Relaxed structures from a DFT study of these cases:
- tetrakis(dimethylamido)molybdenum adsorbed on a full inhibitor layer of (dimethylamino)trimethylsilane (bound by SiMe3(NMe2) → SiC5H14N* + ½ H2; 2.0 per nm²) on bare W(110)
- the reaction Mo(NMe2)4 → C8H23MoN4* + H* (by C-H scission; Mo(NMe2)4 = tetrakis(dimethylamido)molybdenum) at a full inhibitor layer of (dimethylamino)trimethylsilane (bound by SiMe3(NMe2) → SiC5H14N* + ½ H2; 2.0 per nm²) on bare W(110)
- the reaction Mo(NMe2)4 → Mo(NMe2)3* + NMe2* (Mo(NMe2)4 = tetrakis(dimethylamido)molybdenum) at a full inhibitor layer of (dimethylamino)trimethylsilane (bound by SiMe3(NMe2) → SiC5H14N* + ½ H2; 2.0 per nm²) on bare W(110)
- the reaction [C5H14NSi]* + Mo(NMe2)4 → NMe2* + [C5H14NSi]Mo(NMe2)3* (Mo(NMe2)4 = tetrakis(dimethylamido)molybdenum) at a full inhibitor layer of (dimethylamino)trimethylsilane (bound by SiMe3(NMe2) → SiC5H14N* + ½ H2; 2.0 per nm²) on bare W(110)
- tetrakis(dimethylamido)molybdenum adsorbed on a full inhibitor layer of (dimethylamino)trimethylsilane (bound by SiMe3(NMe2) → SiC5H14N* + ½ H2; 2.0 per nm²), less one molecule per cell, on bare W(110)
- the reaction Mo(NMe2)4 → Mo(NMe2)3* + NMe2* (Mo(NMe2)4 = tetrakis(dimethylamido)molybdenum) at a full inhibitor layer of (dimethylamino)trimethylsilane (bound by SiMe3(NMe2) → SiC5H14N* + ½ H2; 2.0 per nm²), less one molecule per cell, on bare W(110)

They can include metastable forms and reference structures, such as a clean host or a free molecule. Learned potentials proposed many of the starting structures, and made any amorphous part.

A slab (C18H52MoN6Si2W84), relaxed in r2SCAN+rVV10 with the first 42 atoms held:
163
Lattice="12.9382 0 0 -5.9863 11.47 0 0 0 27.5" pbc="T T F"
W 3.862 0.273 6
W 11.586 0.819 6
W 6.373 1.365 6
W 1.159 1.912 6
W 8.883 2.458 6
W 3.669 3.004 6
W -1.545 3.55 6
W 6.179 4.096 6
W 0.965 4.643 6
W 8.69 5.189 6
W 3.476 5.735 6
W -1.738 6.281 6
W 5.986 6.827 6
W 0.772 7.374 6
W 8.497 7.92 6
W 3.283 8.466 6
W -1.931 9.012 6
W 5.793 9.558 6
W 0.579 10.104 6
W -4.635 10.651 6
W 3.09 11.197 6
W 0 0 8.235
W 7.724 0.546 8.235
W 2.51 1.092 8.235
W 10.235 1.639 8.235
W 5.021 2.185 8.235
W -0.193 2.731 8.235
W 7.531 3.277 8.235
W 2.317 3.823 8.235
W 10.042 4.37 8.235
W 4.828 4.916 8.235
W -0.386 5.462 8.235
W 7.338 6.008 8.235
W 2.124 6.554 8.235
W -3.09 7.101 8.235
W 4.635 7.647 8.235
W -0.579 8.193 8.235
W 7.145 8.739 8.235
W 1.931 9.285 8.235
W -3.283 9.832 8.235
W 4.441 10.378 8.235
W -0.772 10.924 8.235
W 3.872 0.265 10.456
W 11.584 0.822 10.474
W 6.37 1.375 10.456
W 1.166 1.916 10.487
W 8.881 2.456 10.482
W 3.67 3.001 10.456
W -1.55 3.55 10.457
W 6.177 4.114 10.479
W 0.954 4.633 10.476
W 8.679 5.182 10.485
W 3.459 5.715 10.484
W -1.749 6.263 10.476
W 5.978 6.826 10.464
W 0.774 7.389 10.479
W 8.492 7.903 10.474
W 3.283 8.471 10.474
W -1.932 9.015 10.468
W 5.818 9.569 10.459
W 0.588 10.109 10.491
W -4.621 10.665 10.469
W 3.077 11.183 10.476
W 2.571 1.125 12.627
W 10.262 1.621 12.618
W 5.059 2.198 12.612
W 7.558 3.248 12.64
W 4.796 4.916 12.608
W -0.406 5.448 12.622
W 2.121 6.586 12.595
W -3.111 7.07 12.617
W 4.596 7.66 12.608
W -0.602 8.203 12.613
W 7.116 8.734 12.568
W -3.29 9.831 12.626
W 4.439 10.339 12.604
W -0.757 10.931 12.601
W 7.759 0.498 12.669
W -0.229 2.714 12.659
W 10.003 4.36 12.719
W 7.315 6.055 12.748
W 0.106 0.032 12.844
W 1.864 9.236 12.821
W 2.237 3.83 12.861
C 9.416 0.206 14.306
H 4.212 10.811 14.469
C 8.906 3.73 14.616
H 10 1.062 14.738
H 7.835 3.319 14.659
H -4.483 9.372 14.697
Mo 1.132 1.931 14.848
H 4.403 2.15 14.868
H -0.19 4.722 14.858
N 1.836 4.083 14.967
H 5.103 5.614 15.016
H -3.397 10.76 14.981
N -5.461 11.249 14.974
H 1.009 6.031 15.148
N 7.159 5.963 15.15
H 9.417 2.93 15.154
H -2.838 7.228 15.179
N 1.835 9.397 15.233
H 6.063 4.139 15.279
H 6.101 7.774 15.331
C -4.364 10.32 15.261
C 0.755 4.988 15.371
H 2.4 7.378 15.387
H 0.112 8.183 15.439
H -0.217 9.919 15.412
H 4.603 0.504 15.508
H 6.606 1.259 15.522
H 11.192 2.364 15.46
C 5.971 5.19 15.548
H 7.849 7.912 15.549
H 3.742 8.502 15.514
H 3.834 3.845 15.582
C 4.18 1.5 15.733
Si 8.68 5.183 15.749
H 5.987 9.95 15.724
Si 2.424 11.046 15.746
H 11.572 0.202 15.769
C 6.987 7.293 15.759
C 2.704 8.337 15.805
C 0.475 9.16 15.778
C 2.941 4.374 15.882
H 3.16 5.448 15.866
C 6.388 10.957 15.899
N 2.78 1.434 15.985
C -2.934 6.484 15.982
H -1.957 6.002 16.068
C 7.158 0.803 16.339
H -4.311 10.045 16.32
C 11.542 2.646 16.45
H 0.549 4.914 16.445
N 0.018 2.426 16.541
H 4.729 1.905 16.598
H -1.653 3.713 16.589
H 5.775 5.281 16.626
H 7.743 1.585 16.837
H 6.86 7.213 16.849
H 2.689 4.093 16.91
H -3.125 7.027 16.916
H 2.619 8.298 16.898
H 0.489 9.167 16.878
H 6.724 11.027 16.943
H 6.468 0.39 17.077
H 10.98 2.089 17.224
H 4.287 10.074 17.206
C 2.626 0.758 17.263
C 3.457 10.771 17.295
H -2.818 11.27 17.276
H 1.582 0.568 17.497
H 7.566 3.783 17.52
C 8.335 4.558 17.494
H 9.845 0.262 17.626
C 0.444 2.831 17.86
H 9.251 4.126 17.908
H 1.525 2.837 17.959
H 3.059 1.363 18.075
H 0.074 3.838 18.121
H 2.801 10.411 18.095
H 8.026 5.362 18.169
H 0.036 2.153 18.63

A slab (C18H52MoN6Si2W84), relaxed in r2SCAN+rVV10 with the first 42 atoms held:
163
Lattice="12.9382 0 0 -5.9863 11.47 0 0 0 27.5" pbc="T T F"
W 3.862 0.273 6
W 11.586 0.819 6
W 6.373 1.365 6
W 1.159 1.912 6
W 8.883 2.458 6
W 3.669 3.004 6
W -1.545 3.55 6
W 6.179 4.096 6
W 0.965 4.643 6
W 8.69 5.189 6
W 3.476 5.735 6
W -1.738 6.281 6
W 5.986 6.827 6
W 0.772 7.374 6
W 8.497 7.92 6
W 3.283 8.466 6
W -1.931 9.012 6
W 5.793 9.558 6
W 0.579 10.104 6
W -4.635 10.651 6
W 3.09 11.197 6
W 0 0 8.235
W 7.724 0.546 8.235
W 2.51 1.092 8.235
W 10.235 1.639 8.235
W 5.021 2.185 8.235
W -0.193 2.731 8.235
W 7.531 3.277 8.235
W 2.317 3.823 8.235
W 10.042 4.37 8.235
W 4.828 4.916 8.235
W -0.386 5.462 8.235
W 7.338 6.008 8.235
W 2.124 6.554 8.235
W -3.09 7.101 8.235
W 4.635 7.647 8.235
W -0.579 8.193 8.235
W 7.145 8.739 8.235
W 1.931 9.285 8.235
W -3.283 9.832 8.235
W 4.441 10.378 8.235
W -0.772 10.924 8.235
W 3.873 0.265 10.455
W 11.584 0.822 10.474
W 6.37 1.375 10.456
W 1.166 1.916 10.488
W 8.881 2.456 10.481
W 3.67 3.001 10.456
W -1.55 3.55 10.456
W 6.177 4.114 10.479
W 0.954 4.634 10.475
W 8.679 5.182 10.485
W 3.459 5.715 10.484
W -1.749 6.263 10.476
W 5.978 6.827 10.464
W 0.774 7.389 10.479
W 8.492 7.903 10.474
W 3.283 8.471 10.475
W -1.932 9.015 10.468
W 5.818 9.57 10.459
W 0.588 10.109 10.491
W -4.621 10.665 10.469
W 3.077 11.183 10.476
W 2.571 1.125 12.628
W 10.261 1.621 12.616
W 5.059 2.198 12.612
W 7.558 3.248 12.639
W 4.797 4.916 12.608
W -0.407 5.449 12.621
W 2.12 6.585 12.595
W -3.11 7.07 12.617
W 4.597 7.66 12.609
W -0.602 8.202 12.613
W 7.118 8.735 12.569
W -3.289 9.831 12.624
W 4.439 10.339 12.604
W -0.757 10.931 12.601
W 7.758 0.497 12.668
W -0.23 2.715 12.659
W 10.003 4.36 12.719
W 7.316 6.056 12.75
W 0.106 0.034 12.845
W 1.865 9.235 12.821
W 2.237 3.828 12.862
C 9.414 0.207 14.304
H 4.211 10.813 14.468
C 8.907 3.729 14.616
H 9.997 1.063 14.736
H 7.839 3.312 14.659
H -4.515 9.363 14.721
Mo 1.135 1.932 14.85
H 4.395 2.114 14.882
H -0.174 4.727 14.873
N 1.848 4.078 14.969
H 5.105 5.615 15.014
H -3.41 10.743 14.969
N -5.469 11.252 14.974
H 9.422 2.929 15.152
H 1.031 6.03 15.154
N 7.162 5.961 15.154
H -2.842 7.227 15.184
N 1.843 9.394 15.233
H 6.063 4.138 15.274
H 6.115 7.78 15.33
C -4.379 10.317 15.267
H 11.198 2.371 15.445
C 0.774 4.988 15.38
H 2.424 7.379 15.387
H 0.127 8.17 15.445
H -0.212 9.904 15.417
H 4.583 0.474 15.535
H 6.579 1.233 15.51
C 5.972 5.188 15.546
H 3.756 8.515 15.51
H 3.848 3.83 15.571
H 7.861 7.901 15.579
H 5.976 9.958 15.725
Si 2.421 11.046 15.743
H 11.563 0.211 15.766
C 4.167 1.475 15.752
Si 8.681 5.179 15.752
C 6.99 7.289 15.77
C 2.72 8.34 15.804
C 0.485 9.15 15.782
C 2.959 4.361 15.88
H 3.18 5.434 15.87
C 6.378 10.965 15.899
N 2.767 1.422 16.005
C -2.93 6.478 15.984
H -1.952 5.995 16.057
C 7.148 0.799 16.328
H -4.317 10.062 16.331
C 11.542 2.648 16.438
N 0.017 2.429 16.537
H 0.576 4.917 16.456
H 4.719 1.882 16.615
H -1.656 3.714 16.582
H 5.774 5.275 16.624
H 7.73 1.599 16.8
H 2.712 4.073 16.908
H -3.113 7.015 16.923
H 6.844 7.201 16.857
H 2.639 8.301 16.897
H 0.502 9.158 16.882
H 6.713 11.037 16.943
H 6.474 0.393 17.083
H 10.976 2.086 17.206
H 4.285 10.091 17.214
C 2.608 0.752 17.285
C 3.449 10.782 17.298
H -2.838 11.262 17.305
H 1.563 0.565 17.518
H 7.564 3.782 17.523
C 8.338 4.552 17.496
H 9.828 0.276 17.63
C 0.436 2.834 17.858
H 9.252 4.114 17.907
H 1.516 2.848 17.962
H 3.04 1.36 18.096
H 0.058 3.838 18.118
H 2.792 10.418 18.095
H 8.036 5.356 18.173
H 0.029 2.152 18.625

A slab (C18H52MoN6Si2W84), relaxed in r2SCAN+rVV10 with the first 42 atoms held:
163
Lattice="12.9382 0 0 -5.9863 11.47 0 0 0 27.5" pbc="T T F"
W 3.862 0.273 6
W 11.586 0.819 6
W 6.373 1.365 6
W 1.159 1.912 6
W 8.883 2.458 6
W 3.669 3.004 6
W -1.545 3.55 6
W 6.179 4.096 6
W 0.965 4.643 6
W 8.69 5.189 6
W 3.476 5.735 6
W -1.738 6.281 6
W 5.986 6.827 6
W 0.772 7.374 6
W 8.497 7.92 6
W 3.283 8.466 6
W -1.931 9.012 6
W 5.793 9.558 6
W 0.579 10.104 6
W -4.635 10.651 6
W 3.09 11.197 6
W 0 0 8.235
W 7.724 0.546 8.235
W 2.51 1.092 8.235
W 10.235 1.639 8.235
W 5.021 2.185 8.235
W -0.193 2.731 8.235
W 7.531 3.277 8.235
W 2.317 3.823 8.235
W 10.042 4.37 8.235
W 4.828 4.916 8.235
W -0.386 5.462 8.235
W 7.338 6.008 8.235
W 2.124 6.554 8.235
W -3.09 7.101 8.235
W 4.635 7.647 8.235
W -0.579 8.193 8.235
W 7.145 8.739 8.235
W 1.931 9.285 8.235
W -3.283 9.832 8.235
W 4.441 10.378 8.235
W -0.772 10.924 8.235
W 6.375 1.377 10.445
W -1.558 3.556 10.444
W -1.923 9.012 10.447
W 3.867 0.28 10.479
W 11.587 0.828 10.483
W 1.167 1.91 10.498
W 8.882 2.456 10.481
W 3.65 2.984 10.488
W 6.171 4.113 10.472
W 0.951 4.63 10.477
W 8.674 5.186 10.481
W 3.463 5.722 10.47
W -1.751 6.261 10.468
W 5.99 6.837 10.471
W 0.777 7.388 10.468
W 8.488 7.902 10.482
W 3.281 8.475 10.464
W 5.814 9.559 10.46
W 0.589 10.112 10.483
W -4.624 10.668 10.505
W 3.075 11.188 10.465
W 10.263 1.625 12.617
W 5.074 2.201 12.619
W 7.567 3.252 12.626
W 4.794 4.959 12.581
W -0.415 5.453 12.608
W 2.13 6.601 12.586
W -3.116 7.046 12.599
W 4.598 7.687 12.611
W -0.588 8.186 12.593
W -3.212 9.817 12.599
W 4.395 10.366 12.576
W -0.725 10.908 12.593
W 7.762 0.498 12.664
W -0.188 2.676 12.674
W 9.999 4.361 12.711
W 7.076 8.754 12.686
W 2.548 1.088 12.825
W 2.251 3.906 12.772
W 7.32 6.072 12.771
W 1.863 9.231 12.818
W -5.878 11.454 12.762
C 9.391 0.241 14.337
H 4.324 3.053 14.461
N 7.336 9.922 14.497
H 4.156 10.836 14.474
H 5.115 1.384 14.589
H 7.932 3.16 14.617
C 8.968 3.663 14.602
H -3.496 10.361 14.589
H -0.304 4.835 14.699
H 10.001 1.058 14.802
H -3.945 8.617 14.824
Mo 1.03 2.202 14.862
N 3.049 1.466 14.997
C 4.346 2.09 15.025
N 1.72 4.187 14.999
H 5.072 5.307 15.024
C -4.259 9.648 15.01
H 9.529 2.875 15.111
H 6.145 3.899 15.224
N 7.11 5.786 15.205
H 0.873 6.127 15.182
N 1.829 9.366 15.231
C 0.596 5.077 15.309
H -2.628 6.908 15.265
H -0.26 9.744 15.329
H 5.421 9.661 15.307
H 2.471 7.372 15.386
C 5.97 4.922 15.543
H 5.911 7.479 15.496
H 0.19 8.053 15.462
H 3.763 8.542 15.536
H -1.434 3.095 15.591
C 6.376 10.093 15.597
H 7.639 7.755 15.72
Si 2.342 11.046 15.726
Si 8.653 5.044 15.791
C 2.729 8.342 15.814
C 0.476 9.066 15.759
H 6.228 11.153 15.834
C 6.836 7.055 15.894
H 5.95 0.28 16.037
H 7.05 1.643 16.023
H 4.731 2.299 16.031
H 3.553 3.837 16.028
C 2.668 4.448 16.096
H 2.983 5.497 16.078
C -2.96 6.319 16.126
H -4.163 9.814 16.085
H -2.267 11.219 16.072
C 3.016 0.59 16.165
H 2.019 0.189 16.31
H 0.259 4.935 16.348
C 6.924 0.617 16.373
H -2.079 5.774 16.481
H 6.714 9.588 16.511
N 0.028 1.959 16.595
C -1.257 2.634 16.568
H 5.759 4.948 16.622
H 10.855 1.932 16.76
H -3.27 6.995 16.929
H 2.635 8.3 16.906
H 0.458 9.131 16.858
H 6.72 6.896 16.977
H 3.291 1.166 17.059
H 2.187 4.253 17.065
H 4.345 10.318 17.147
H -1.31 3.421 17.338
C 3.404 10.85 17.275
H 6.934 0.616 17.467
H 7.594 3.497 17.483
C 8.311 4.32 17.503
H 9.619 0.381 17.656
C 0.23 1.378 17.903
H 9.247 3.926 17.91
H 1.193 0.881 17.985
H 12.381 0.643 18.136
H 2.832 10.344 18.059
H 7.946 5.069 18.212
H 0.183 2.152 18.685

A slab (C18H52MoN6Si2W84, net moment 0.6 μB), relaxed in r2SCAN+rVV10 with the first 42 atoms held:
163
Lattice="12.9382 0 0 -5.9863 11.47 0 0 0 27.5" pbc="T T F"
W 3.862 0.273 6
W 11.586 0.819 6
W 6.373 1.365 6
W 1.159 1.912 6
W 8.883 2.458 6
W 3.669 3.004 6
W -1.545 3.55 6
W 6.179 4.096 6
W 0.965 4.643 6
W 8.69 5.189 6
W 3.476 5.735 6
W -1.738 6.281 6
W 5.986 6.827 6
W 0.772 7.374 6
W 8.497 7.92 6
W 3.283 8.466 6
W -1.931 9.012 6
W 5.793 9.558 6
W 0.579 10.104 6
W -4.635 10.651 6
W 3.09 11.197 6
W 0 0 8.235
W 7.724 0.546 8.235
W 2.51 1.092 8.235
W 10.235 1.639 8.235
W 5.021 2.185 8.235
W -0.193 2.731 8.235
W 7.531 3.277 8.235
W 2.317 3.823 8.235
W 10.042 4.37 8.235
W 4.828 4.916 8.235
W -0.386 5.462 8.235
W 7.338 6.008 8.235
W 2.124 6.554 8.235
W -3.09 7.101 8.235
W 4.635 7.647 8.235
W -0.579 8.193 8.235
W 7.145 8.739 8.235
W 1.931 9.285 8.235
W -3.283 9.832 8.235
W 4.441 10.378 8.235
W -0.772 10.924 8.235
W 6.374 1.378 10.445
W -1.558 3.555 10.444
W -1.923 9.012 10.447
W 3.866 0.28 10.479
W 11.587 0.827 10.482
W 1.166 1.91 10.497
W 8.882 2.457 10.48
W 3.65 2.986 10.487
W 6.172 4.113 10.473
W 0.952 4.629 10.477
W 8.674 5.186 10.481
W 3.463 5.722 10.47
W -1.751 6.261 10.468
W 5.99 6.837 10.471
W 0.776 7.388 10.469
W 8.488 7.902 10.481
W 3.282 8.475 10.464
W 5.814 9.56 10.462
W 0.588 10.112 10.483
W -4.625 10.668 10.504
W 3.075 11.188 10.465
W 10.265 1.624 12.617
W 5.07 2.2 12.619
W 7.568 3.252 12.626
W 4.798 4.958 12.582
W -0.416 5.449 12.607
W 2.129 6.601 12.586
W -3.114 7.047 12.6
W 4.597 7.687 12.612
W -0.588 8.185 12.594
W -3.211 9.817 12.598
W 4.395 10.365 12.576
W -0.726 10.909 12.593
W 7.761 0.499 12.664
W -0.188 2.677 12.669
W 10.001 4.36 12.714
W 7.075 8.754 12.686
W 2.551 1.089 12.814
W 2.25 3.905 12.771
W 7.322 6.07 12.77
W 1.862 9.231 12.818
W -5.88 11.454 12.764
C 9.392 0.242 14.338
H 4.314 3.047 14.464
N 7.338 9.92 14.498
H 4.156 10.835 14.475
H 5.108 1.381 14.591
H 7.934 3.157 14.616
C 8.971 3.661 14.603
H -3.493 10.355 14.59
H -0.296 4.824 14.709
H 10.005 1.058 14.802
H -3.945 8.612 14.824
Mo 1.041 2.215 14.893
N 3.04 1.458 15.001
C 4.338 2.084 15.027
N 1.733 4.195 15.008
H 5.074 5.307 15.02
C -4.257 9.643 15.011
H 9.53 2.873 15.113
H 6.145 3.897 15.216
N 7.111 5.784 15.205
H 0.864 6.127 15.191
N 1.83 9.37 15.233
C 0.6 5.074 15.322
H -2.626 6.905 15.27
H -0.259 9.749 15.332
H 5.422 9.659 15.308
H 2.47 7.377 15.386
C 5.97 4.919 15.539
H 5.91 7.475 15.496
H 0.19 8.057 15.465
H 3.763 8.544 15.534
H -1.442 3.101 15.607
C 6.379 10.089 15.6
H 7.637 7.752 15.721
Si 2.342 11.049 15.727
Si 8.653 5.042 15.792
C 2.73 8.345 15.814
C 0.477 9.07 15.762
H 6.232 11.149 15.839
C 6.835 7.052 15.894
H 5.95 0.286 16.031
H 7.052 1.647 16.035
H 4.72 2.294 16.034
H 3.569 3.853 16.035
C 2.685 4.465 16.1
H 3 5.513 16.071
C -2.961 6.317 16.13
H -4.162 9.809 16.086
H -2.276 11.212 16.076
C 3.008 0.583 16.17
H 2.01 0.183 16.318
C 6.923 0.618 16.375
H 0.269 4.929 16.362
H -2.08 5.773 16.489
H 6.716 9.581 16.512
N 0.023 1.969 16.614
C -1.263 2.643 16.585
H 5.758 4.942 16.618
H 10.851 1.941 16.78
H -3.274 6.994 16.932
H 2.638 8.303 16.907
H 0.46 9.136 16.861
H 6.718 6.893 16.977
H 3.285 1.16 17.064
H 2.207 4.279 17.073
H 4.348 10.33 17.149
C 3.404 10.857 17.277
H -1.315 3.432 17.353
H 6.928 0.607 17.469
H 7.593 3.492 17.481
C 8.309 4.316 17.503
H 9.613 0.388 17.658
C 0.221 1.381 17.92
H 9.244 3.922 17.911
H 1.186 0.888 18.003
H 12.374 0.642 18.144
H 2.834 10.347 18.06
H 7.942 5.064 18.213
H 0.167 2.151 18.706
